Relaxed structures: amorphous Ga0.6Zr0.4O1.24N0.31 on 4H-SiC

The learned potential PET-MAD made the insulator by melting and quenching. DFT then relaxed each cell, the stacks only partly.

A periodic stack with two interfaces, and hydrogen caps where the channel is cut (C120Ga25H24N15O61Si120Zr17), relaxed in r2SCAN:
382
Lattice="9.2284 5.328 0 -9.2284 5.328 0 0 0 45.474" pbc="T T T"
Si -1.527 2.639 -0.002
Si -6.129 5.325 0.024
Si 3.089 5.3 0.049
Si 6.166 5.299 0.013
Si 4.611 7.982 0.021
Si 4.636 2.681 0.056
Si 1.558 8.015 0.069
C 0.01 1.777 0.619
C -4.602 4.429 0.631
C -1.52 4.432 0.567
C 1.547 4.433 0.635
C -7.683 4.462 0.613
C -6.131 7.1 0.624
C -3.064 7.102 0.636
C -0.002 7.122 0.601
C 3.084 7.09 0.648
C 6.158 7.092 0.612
C -1.522 9.752 0.587
C 4.629 4.448 0.657
Si 0.002 1.777 2.504
Si -7.692 4.447 2.513
Si -4.611 4.439 2.517
Si -1.532 4.438 2.493
Si 1.536 4.437 2.513
Si 4.617 4.442 2.533
Si -6.149 7.101 2.513
Si -3.072 7.103 2.513
Si -0.005 7.108 2.502
Si 3.078 7.098 2.529
Si 6.154 7.101 2.514
Si -1.533 9.761 2.495
C -1.538 0.888 3.142
C 1.538 0.888 3.142
C -6.152 3.552 3.142
C -3.076 3.552 3.142
C 0 3.552 3.142
C 3.076 3.552 3.142
C 6.152 3.552 3.142
C -4.614 6.216 3.142
C -1.538 6.216 3.142
C 1.538 6.216 3.142
C 4.614 6.216 3.142
C 0 8.88 3.142
Si -1.538 0.888 5.036
Si 1.538 0.888 5.036
Si -6.152 3.552 5.036
Si -3.076 3.552 5.036
Si 0 3.552 5.036
Si 3.076 3.552 5.036
Si 6.152 3.552 5.036
Si -4.614 6.216 5.036
Si -1.538 6.216 5.036
Si 1.538 6.216 5.036
Si 4.614 6.216 5.036
Si 0 8.88 5.036
C -3.076 1.776 5.666
C 0 1.776 5.666
C 3.076 1.776 5.666
C -7.69 4.44 5.666
C -4.614 4.44 5.666
C -1.538 4.44 5.666
C 1.538 4.44 5.666
C 4.614 4.44 5.666
C 7.69 4.44 5.666
C -3.076 7.104 5.666
C 0 7.104 5.666
C 3.076 7.104 5.666
Si -3.076 1.776 7.554
Si 0 1.776 7.554
Si 3.076 1.776 7.554
Si -7.69 4.44 7.554
Si -4.614 4.44 7.554
Si -1.538 4.44 7.554
Si 1.538 4.44 7.554
Si 4.614 4.44 7.554
Si 7.69 4.44 7.554
Si -3.076 7.104 7.554
Si 0 7.104 7.554
Si 3.076 7.104 7.554
C 0 0 8.178
C -4.614 2.664 8.178
C -1.538 2.664 8.178
C 1.538 2.664 8.178
C 4.614 2.664 8.178
C -6.152 5.328 8.178
C -3.076 5.328 8.178
C 0 5.328 8.178
C 3.076 5.328 8.178
C 6.152 5.328 8.178
C -1.538 7.992 8.178
C 1.538 7.992 8.178
Si 0 0 10.071
Si -4.614 2.664 10.071
Si -1.538 2.664 10.071
Si 1.538 2.664 10.071
Si 4.614 2.664 10.071
Si -6.152 5.328 10.071
Si -3.076 5.328 10.071
Si 0 5.328 10.071
Si 3.076 5.328 10.071
Si 6.152 5.328 10.071
Si -1.538 7.992 10.071
Si 1.538 7.992 10.071
C -3.076 1.776 10.702
C 0 1.776 10.702
C 3.076 1.776 10.702
C -7.69 4.44 10.702
C -4.614 4.44 10.702
C -1.538 4.44 10.702
C 1.538 4.44 10.702
C 4.614 4.44 10.702
C 7.69 4.44 10.702
C -3.076 7.104 10.702
C 0 7.104 10.702
C 3.076 7.104 10.702
H -3.076 1.776 11.772
H 0 1.776 11.772
H 3.076 1.776 11.772
H -7.69 4.44 11.772
H -4.614 4.44 11.772
H -1.538 4.44 11.772
H 1.538 4.44 11.772
H 4.614 4.44 11.772
H 7.69 4.44 11.772
H -3.076 7.104 11.772
H 0 7.104 11.772
H 3.076 7.104 11.772
H -3.076 1.776 15.632
H 0 1.776 15.632
H 3.076 1.776 15.632
H -7.69 4.44 15.632
H -4.614 4.44 15.632
H -1.538 4.44 15.632
H 1.538 4.44 15.632
H 4.614 4.44 15.632
H 7.69 4.44 15.632
H -3.076 7.104 15.632
H 0 7.104 15.632
H 3.076 7.104 15.632
C -3.076 1.776 16.702
C 0 1.776 16.702
C 3.076 1.776 16.702
C -7.69 4.44 16.702
C -4.614 4.44 16.702
C -1.538 4.44 16.702
C 1.538 4.44 16.702
C 4.614 4.44 16.702
C 7.69 4.44 16.702
C -3.076 7.104 16.702
C 0 7.104 16.702
C 3.076 7.104 16.702
Si 0 0 17.333
Si -4.614 2.664 17.333
Si -1.538 2.664 17.333
Si 1.538 2.664 17.333
Si 4.614 2.664 17.333
Si -6.152 5.328 17.333
Si -3.076 5.328 17.333
Si 0 5.328 17.333
Si 3.076 5.328 17.333
Si 6.152 5.328 17.333
Si -1.538 7.992 17.333
Si 1.538 7.992 17.333
C 0 0 19.227
C -4.614 2.664 19.227
C -1.538 2.664 19.227
C 1.538 2.664 19.227
C 4.614 2.664 19.227
C -6.152 5.328 19.227
C -3.076 5.328 19.227
C 0 5.328 19.227
C 3.076 5.328 19.227
C 6.152 5.328 19.227
C -1.538 7.992 19.227
C 1.538 7.992 19.227
Si -3.076 1.776 19.85
Si 0 1.776 19.85
Si 3.076 1.776 19.85
Si -7.69 4.44 19.85
Si -4.614 4.44 19.85
Si -1.538 4.44 19.85
Si 1.538 4.44 19.85
Si 4.614 4.44 19.85
Si 7.69 4.44 19.85
Si -3.076 7.104 19.85
Si 0 7.104 19.85
Si 3.076 7.104 19.85
C -3.076 1.776 21.738
C 0 1.776 21.738
C 3.076 1.776 21.738
C -7.69 4.44 21.738
C -4.614 4.44 21.738
C -1.538 4.44 21.738
C 1.538 4.44 21.738
C 4.614 4.44 21.738
C 7.69 4.44 21.738
C -3.076 7.104 21.738
C 0 7.104 21.738
C 3.076 7.104 21.738
Si -1.538 0.888 22.369
Si 1.538 0.888 22.369
Si -6.152 3.552 22.369
Si -3.076 3.552 22.369
Si 0 3.552 22.369
Si 3.076 3.552 22.369
Si 6.152 3.552 22.369
Si -4.614 6.216 22.369
Si -1.538 6.216 22.369
Si 1.538 6.216 22.369
Si 4.614 6.216 22.369
Si 0 8.88 22.369
C -1.538 0.888 24.262
C 1.538 0.888 24.262
C -6.152 3.552 24.262
C -3.076 3.552 24.262
C 0 3.552 24.262
C 3.076 3.552 24.262
C 6.152 3.552 24.262
C -4.614 6.216 24.262
C -1.538 6.216 24.262
C 1.538 6.216 24.262
C 4.614 6.216 24.262
C 0 8.88 24.262
Si -0.01 1.771 24.897
Si 3.076 1.778 24.894
Si -4.62 4.437 24.863
Si -1.536 4.437 24.865
Si 1.547 4.449 24.918
Si 4.607 4.443 24.929
Si -3.081 7.114 24.893
Si -0.003 7.104 24.898
Si 3.078 7.097 24.909
Si 6.152 7.102 24.883
Si -1.542 9.756 24.892
Si 1.539 9.763 24.885
C -4.637 4.438 26.725
C -1.545 4.441 26.731
C -0.038 1.758 26.801
C 3.063 1.779 26.771
C 4.608 4.448 26.841
C 1.546 4.463 26.837
C -3.099 7.118 26.786
C -0.013 7.101 26.816
C 3.077 7.101 26.822
C 6.142 7.102 26.753
C -1.545 9.73 26.773
C 1.536 9.752 26.775
Si -3.114 5.324 27.283
Si -4.6 2.682 27.379
Si -1.586 2.672 27.376
Si 1.516 2.651 27.404
Si -6.148 5.336 27.375
Si -0.024 5.322 27.382
Si 6.184 5.326 27.433
Si 1.538 7.972 27.398
Si -0.025 10.615 27.372
Si 4.583 2.665 27.461
Si -1.567 7.973 27.454
Si 3.105 5.35 27.56
O -3.145 5.285 28.907
O -4.486 2.705 29.012
O -6.174 5.307 29.015
O 0.02 10.367 29.008
O 4.45 2.638 29.092
N 1.403 2.699 29.091
O -1.656 2.866 29.055
O -0.166 5.317 29.079
N 6.372 5.364 29.101
O -1.587 7.859 29.14
O 1.552 7.998 29.101
N 3.208 5.421 29.367
Ga -7.549 4.466 29.757
Ga -0.102 3.511 29.862
Ga -1.788 6.158 29.908
Ga -3.204 3.599 30.117
Ga 4.981 6.055 30.116
Zr 2.937 2.958 30.371
Ga 2.123 6.594 30.376
Zr 7.679 4.713 30.561
O -0.962 1.127 31.247
N -2.182 4.857 31.207
O 5.404 7.521 31.344
O 1.008 9.94 31.414
O 0.638 3.452 31.511
O 5.706 4.756 31.591
O 2.803 7.905 31.574
O 2.585 1.587 31.798
O 3.069 4.387 31.924
O 0.926 6.275 31.859
O -1.185 8.46 31.971
Zr 0.648 1.308 32.385
Zr 0.883 8.286 32.6
Ga -2.871 5.49 32.792
Zr 4.313 7.865 33.033
Zr 1.386 4.516 33.081
Zr 4.744 4.055 33.187
O -4.367 4.461 33.41
N -3.577 7.178 33.42
O 9.157 5.313 33.716
Ga -1.95 8.143 33.699
O 0.392 2.846 33.899
O -2.575 1.966 34.042
O 4.111 6.033 33.964
O -1.335 5.056 34.075
O 2.364 8.36 34.086
O -0.278 7.711 34.3
Ga -1.364 3.224 34.38
O 3.01 3.675 34.361
Ga 7.574 5.742 34.569
N 6.432 4.255 34.659
Zr -4.842 6.097 34.911
N 1.362 5.778 35.272
Ga 3.162 5.216 35.439
Ga 1.232 7.71 35.427
Ga -0.403 5.346 35.785
O -6.61 6.383 35.841
O -3.84 4.896 36.01
O -1.104 3.528 36.244
O -1.025 0.673 36.341
O -4.379 7.584 36.306
Ga 5.833 3.822 36.435
N 4.244 4.828 36.941
O 0.88 8.617 36.915
Zr 2.948 2.367 37.234
O -1.339 5.997 37.207
Ga -0.419 9.793 37.292
Ga -0.525 2.059 37.534
Zr -2.8 4.237 37.525
O -3.863 2.568 37.557
O -2.006 8.8 37.734
Ga 4.314 6.485 37.801
O 1.066 2.969 38.109
O -0.086 0.416 38.617
O -5.812 6.664 38.745
O -1.489 3.101 38.818
Zr -1.453 7.059 38.968
O -3.119 5.656 39.077
N 3.215 6.643 39.229
O 0.12 5.767 39.564
O 0.161 8.352 39.624
Ga 1.51 7.042 39.752
Zr 0.174 3.663 40
Ga -4.707 6.159 40.074
Zr -0.048 10.378 40.495
Ga 4.192 6.286 40.763
Ga -3.149 3.629 40.894
O 1.75 4.141 41.122
O -2.033 7.264 41.074
O 0.061 1.766 41.151
N 5.729 7.204 41.243
O -1.467 4.283 41.265
N -4.7 4.632 41.267
O 7.437 4.651 41.251
O -7.579 4.595 41.421
N -4.782 7.393 41.536
O 4.563 4.704 41.635
O 2.343 7.052 41.605
Zr -3.032 8.833 42.234
Zr 3.049 3.425 42.414
Zr -6.242 3.664 42.378
Zr -1.519 5.913 42.57
Ga -4.57 6.022 42.817
Ga 0.146 1.781 43.008
Ga 6.074 6.958 43.025
Ga 1.656 6.263 43.127
N 1.611 2.637 43.734
N -3.058 5.392 43.734
N 0.094 5.494 43.708
O -1.701 7.936 43.736
O 0.001 0.107 43.79
O -1.567 2.446 43.782
O -6.023 5.232 43.824
O 6.15 5.284 43.825
O 4.624 7.927 43.836
O 4.655 2.789 43.896
O 3.041 5.244 43.85
O 1.717 8.008 43.9
Si 0.004 0.011 45.414
Si 1.562 2.658 45.437
Si 0.034 5.34 45.437
Si -1.556 7.984 45.402
Si -3.07 5.331 45.452

A periodic stack with two interfaces, and hydrogen caps where the channel is cut (C120Ga25H24N15O61Si120Zr17), relaxed in r2SCAN:
382
Lattice="9.2284 5.328 0 -9.2284 5.328 0 0 0 46.1376" pbc="T T T"
Si 0.023 5.375 0.02
Si 0.02 0.02 0.07
Si 1.567 2.712 0.074
Si -6.13 5.351 0.051
C -3.049 1.807 0.506
C 0.02 1.807 0.643
C 3.104 1.808 0.605
C -7.673 4.468 0.634
C -4.598 4.457 0.611
C -1.519 4.46 0.608
C 1.563 4.47 0.641
C 4.651 4.47 0.583
C 7.71 4.458 0.614
C -3.06 7.123 0.62
C 0.006 7.135 0.625
C 3.095 7.129 0.622
Si -3.073 1.78 2.471
Si -0.001 1.783 2.528
Si 3.086 1.782 2.515
Si -7.686 4.44 2.523
Si -4.613 4.438 2.504
Si -1.537 4.441 2.503
Si 1.544 4.447 2.521
Si 4.625 4.447 2.49
Si 7.69 4.44 2.508
Si -3.072 7.106 2.5
Si -0.002 7.108 2.508
Si 3.082 7.108 2.497
C -1.538 0.888 3.142
C 1.538 0.888 3.142
C -6.152 3.552 3.142
C -3.076 3.552 3.142
C 0 3.552 3.142
C 3.076 3.552 3.142
C 6.152 3.552 3.142
C -4.614 6.216 3.142
C -1.538 6.216 3.142
C 1.538 6.216 3.142
C 4.614 6.216 3.142
C 0 8.88 3.142
Si -1.538 0.888 5.036
Si 1.538 0.888 5.036
Si -6.152 3.552 5.036
Si -3.076 3.552 5.036
Si 0 3.552 5.036
Si 3.076 3.552 5.036
Si 6.152 3.552 5.036
Si -4.614 6.216 5.036
Si -1.538 6.216 5.036
Si 1.538 6.216 5.036
Si 4.614 6.216 5.036
Si 0 8.88 5.036
C -3.076 1.776 5.666
C 0 1.776 5.666
C 3.076 1.776 5.666
C -7.69 4.44 5.666
C -4.614 4.44 5.666
C -1.538 4.44 5.666
C 1.538 4.44 5.666
C 4.614 4.44 5.666
C 7.69 4.44 5.666
C -3.076 7.104 5.666
C 0 7.104 5.666
C 3.076 7.104 5.666
Si -3.076 1.776 7.554
Si 0 1.776 7.554
Si 3.076 1.776 7.554
Si -7.69 4.44 7.554
Si -4.614 4.44 7.554
Si -1.538 4.44 7.554
Si 1.538 4.44 7.554
Si 4.614 4.44 7.554
Si 7.69 4.44 7.554
Si -3.076 7.104 7.554
Si 0 7.104 7.554
Si 3.076 7.104 7.554
C 0 0 8.178
C -4.614 2.664 8.178
C -1.538 2.664 8.178
C 1.538 2.664 8.178
C 4.614 2.664 8.178
C -6.152 5.328 8.178
C -3.076 5.328 8.178
C 0 5.328 8.178
C 3.076 5.328 8.178
C 6.152 5.328 8.178
C -1.538 7.992 8.178
C 1.538 7.992 8.178
Si 0 0 10.071
Si -4.614 2.664 10.071
Si -1.538 2.664 10.071
Si 1.538 2.664 10.071
Si 4.614 2.664 10.071
Si -6.152 5.328 10.071
Si -3.076 5.328 10.071
Si 0 5.328 10.071
Si 3.076 5.328 10.071
Si 6.152 5.328 10.071
Si -1.538 7.992 10.071
Si 1.538 7.992 10.071
C -3.076 1.776 10.702
C 0 1.776 10.702
C 3.076 1.776 10.702
C -7.69 4.44 10.702
C -4.614 4.44 10.702
C -1.538 4.44 10.702
C 1.538 4.44 10.702
C 4.614 4.44 10.702
C 7.69 4.44 10.702
C -3.076 7.104 10.702
C 0 7.104 10.702
C 3.076 7.104 10.702
H -3.076 1.776 11.772
H 0 1.776 11.772
H 3.076 1.776 11.772
H -7.69 4.44 11.772
H -4.614 4.44 11.772
H -1.538 4.44 11.772
H 1.538 4.44 11.772
H 4.614 4.44 11.772
H 7.69 4.44 11.772
H -3.076 7.104 11.772
H 0 7.104 11.772
H 3.076 7.104 11.772
H -3.076 1.776 15.632
H 0 1.776 15.632
H 3.076 1.776 15.632
H -7.69 4.44 15.632
H -4.614 4.44 15.632
H -1.538 4.44 15.632
H 1.538 4.44 15.632
H 4.614 4.44 15.632
H 7.69 4.44 15.632
H -3.076 7.104 15.632
H 0 7.104 15.632
H 3.076 7.104 15.632
C -3.076 1.776 16.702
C 0 1.776 16.702
C 3.076 1.776 16.702
C -7.69 4.44 16.702
C -4.614 4.44 16.702
C -1.538 4.44 16.702
C 1.538 4.44 16.702
C 4.614 4.44 16.702
C 7.69 4.44 16.702
C -3.076 7.104 16.702
C 0 7.104 16.702
C 3.076 7.104 16.702
Si 0 0 17.333
Si -4.614 2.664 17.333
Si -1.538 2.664 17.333
Si 1.538 2.664 17.333
Si 4.614 2.664 17.333
Si -6.152 5.328 17.333
Si -3.076 5.328 17.333
Si 0 5.328 17.333
Si 3.076 5.328 17.333
Si 6.152 5.328 17.333
Si -1.538 7.992 17.333
Si 1.538 7.992 17.333
C 0 0 19.227
C -4.614 2.664 19.227
C -1.538 2.664 19.227
C 1.538 2.664 19.227
C 4.614 2.664 19.227
C -6.152 5.328 19.227
C -3.076 5.328 19.227
C 0 5.328 19.227
C 3.076 5.328 19.227
C 6.152 5.328 19.227
C -1.538 7.992 19.227
C 1.538 7.992 19.227
Si -3.076 1.776 19.85
Si 0 1.776 19.85
Si 3.076 1.776 19.85
Si -7.69 4.44 19.85
Si -4.614 4.44 19.85
Si -1.538 4.44 19.85
Si 1.538 4.44 19.85
Si 4.614 4.44 19.85
Si 7.69 4.44 19.85
Si -3.076 7.104 19.85
Si 0 7.104 19.85
Si 3.076 7.104 19.85
C -3.076 1.776 21.738
C 0 1.776 21.738
C 3.076 1.776 21.738
C -7.69 4.44 21.738
C -4.614 4.44 21.738
C -1.538 4.44 21.738
C 1.538 4.44 21.738
C 4.614 4.44 21.738
C 7.69 4.44 21.738
C -3.076 7.104 21.738
C 0 7.104 21.738
C 3.076 7.104 21.738
Si -1.538 0.888 22.369
Si 1.538 0.888 22.369
Si -6.152 3.552 22.369
Si -3.076 3.552 22.369
Si 0 3.552 22.369
Si 3.076 3.552 22.369
Si 6.152 3.552 22.369
Si -4.614 6.216 22.369
Si -1.538 6.216 22.369
Si 1.538 6.216 22.369
Si 4.614 6.216 22.369
Si 0 8.88 22.369
C -1.538 0.888 24.262
C 1.538 0.888 24.262
C -6.152 3.552 24.262
C -3.076 3.552 24.262
C 0 3.552 24.262
C 3.076 3.552 24.262
C 6.152 3.552 24.262
C -4.614 6.216 24.262
C -1.538 6.216 24.262
C 1.538 6.216 24.262
C 4.614 6.216 24.262
C 0 8.88 24.262
Si 0.006 1.773 24.887
Si 3.078 1.777 24.906
Si -4.616 4.435 24.895
Si -1.539 4.436 24.884
Si 1.532 4.435 24.916
Si 4.608 4.431 24.904
Si 7.683 4.436 24.882
Si -3.084 7.098 24.9
Si 0.003 7.091 24.911
Si 3.068 7.094 24.901
Si 6.141 7.098 24.883
Si 1.535 9.764 24.888
C 0 1.752 26.771
C -4.635 4.412 26.797
C -1.558 4.399 26.763
C 1.509 4.412 26.823
C 4.589 4.407 26.798
C -6.154 7.088 26.82
C -3.093 7.068 26.794
C -0.012 7.066 26.836
C 3.034 7.067 26.8
C 6.114 7.076 26.769
C -1.568 9.744 26.758
C 1.518 9.749 26.791
Si -1.565 2.608 27.308
Si -6.165 5.31 27.381
Si -3.078 5.276 27.409
Si 6.128 5.303 27.391
Si 9.176 5.299 27.399
Si 4.567 7.945 27.443
Si -1.557 7.974 27.383
Si 1.511 7.982 27.407
Si 1.539 2.643 27.472
Si -0.052 5.264 27.503
Si 3.047 5.283 27.456
Si -4.61 7.966 27.486
O -1.529 2.506 28.967
O 6.054 5.287 29.029
O -1.604 7.939 29.007
O -6.189 5.296 29.094
N 9.144 5.3 29.111
N 4.417 7.959 29.144
O 1.559 8.11 29.129
N 1.576 2.606 29.231
N -0.151 5.083 29.234
N -3.026 5.183 29.158
N 3.017 5.271 29.21
N -4.568 7.947 29.251
Ga -0.013 1.661 29.835
Ga -1.654 4.051 29.991
Ga 2.963 7.05 29.964
Ga 1.306 9.81 29.951
Zr -4.643 4.293 30.314
Zr 4.826 4.504 30.317
Zr -2.763 7.006 30.268
Zr 1.324 4.527 30.47
Zr 3.071 1.788 30.607
O -0.34 2.866 31.254
O -4.484 6.168 31.291
O -2.945 3.52 31.4
O 2.036 6.317 31.443
O 3.085 3.579 31.54
N -7.555 5.579 31.456
O -3.11 8.706 31.562
O -1.226 6.702 31.817
O 3.626 8.554 31.753
O 4.646 5.845 31.963
Zr 5.129 7.647 32.596
O 0.839 4.543 32.671
Ga -1.918 8.168 32.821
Ga -0.212 3.021 33.134
Ga -8.299 5.302 33.109
Zr 2.772 5.43 33.225
O -0.869 9.667 33.284
Ga -0.443 5.884 33.352
O -1.397 4.287 33.924
N 0.099 1.437 34.135
O 6.345 6.91 34.212
O 3.755 7.032 34.192
Ga 7.715 5.754 34.352
N -1.848 7.034 34.383
O 1.06 6.249 34.502
O 3.101 4.024 34.598
O -4.388 4.26 34.737
O -7.63 4.675 34.81
Zr -2.604 5.078 35.387
Ga -6 4.506 35.632
Ga -1.183 8.187 35.625
Zr 4.992 7.478 35.757
O 7.441 4.567 35.878
Zr 0.938 0.861 36.268
Ga 2.683 3.723 36.295
Ga 0.843 6.187 36.323
O -2.664 3.342 36.49
O -6.168 6.17 36.491
O 1.094 2.853 36.72
O -0.777 5.091 36.721
O 3.413 8.368 36.813
O 5.187 5.901 36.923
O -3.23 6.268 37.023
O -1.033 1.346 37.073
O 2.335 5.439 37.145
N -0.197 7.597 37.062
Ga 6.909 5.401 37.507
O 3.933 3.306 37.648
Zr -0.851 3.249 37.697
O -8.348 4.963 37.808
Zr -4.987 6.552 38.269
Zr -1.657 6.491 38.419
Ga 0.415 8.703 38.471
Zr 3.91 5.15 38.577
Ga 3.331 8.438 38.756
O -5.369 4.789 38.897
O -2.295 3.183 39.196
N 6.211 5.125 39.276
O 1.71 7.7 39.32
O 0.228 2.598 39.434
O 4.364 7.063 39.427
O -0.593 5.23 39.479
O -1.09 8.23 39.513
O -3.314 6.719 39.559
O 2.585 4.678 40.01
Ga 6.158 6.983 39.987
O -5.791 7.244 40.175
Ga -2.329 9.175 40.565
Ga -1.079 3.565 40.67
Zr 1.598 2.55 40.831
Zr 1.262 5.959 40.794
Ga -4.276 6.689 41.225
O -2.116 2.138 41.52
N 0.344 4.21 41.797
O -3.433 8.234 41.802
O -4.545 5.113 41.949
O 7.609 4.659 42.001
O 2.317 6.763 42.065
N 0.77 1.315 42.16
Zr -1.287 0.89 43.082
Ga -4.497 4.497 43.649
Ga -3.016 8.737 43.623
Ga 0.193 3.822 43.658
Ga -7.58 6.246 43.733
Ga 2.941 7.115 43.774
N -4.754 2.772 44.286
O -1.264 2.68 44.382
O 4.708 2.761 44.449
O 6.403 5.27 44.372
O 0.089 0.146 44.534
O 1.53 2.691 44.516
O -3.12 5.316 44.498
O -6.132 5.425 44.484
O 0.05 5.353 44.538
O 3.088 5.427 44.49
O -1.577 8.046 44.469
O 1.543 8.04 44.516
Si -4.625 2.697 46.024
Si -1.487 2.708 46.091
Si 4.654 2.695 46.084
Si 6.197 5.345 46.072
Si -3.056 5.358 46.116
Si 3.101 5.356 46.11
Si -1.521 7.999 46.095
Si 1.539 8.015 46.125
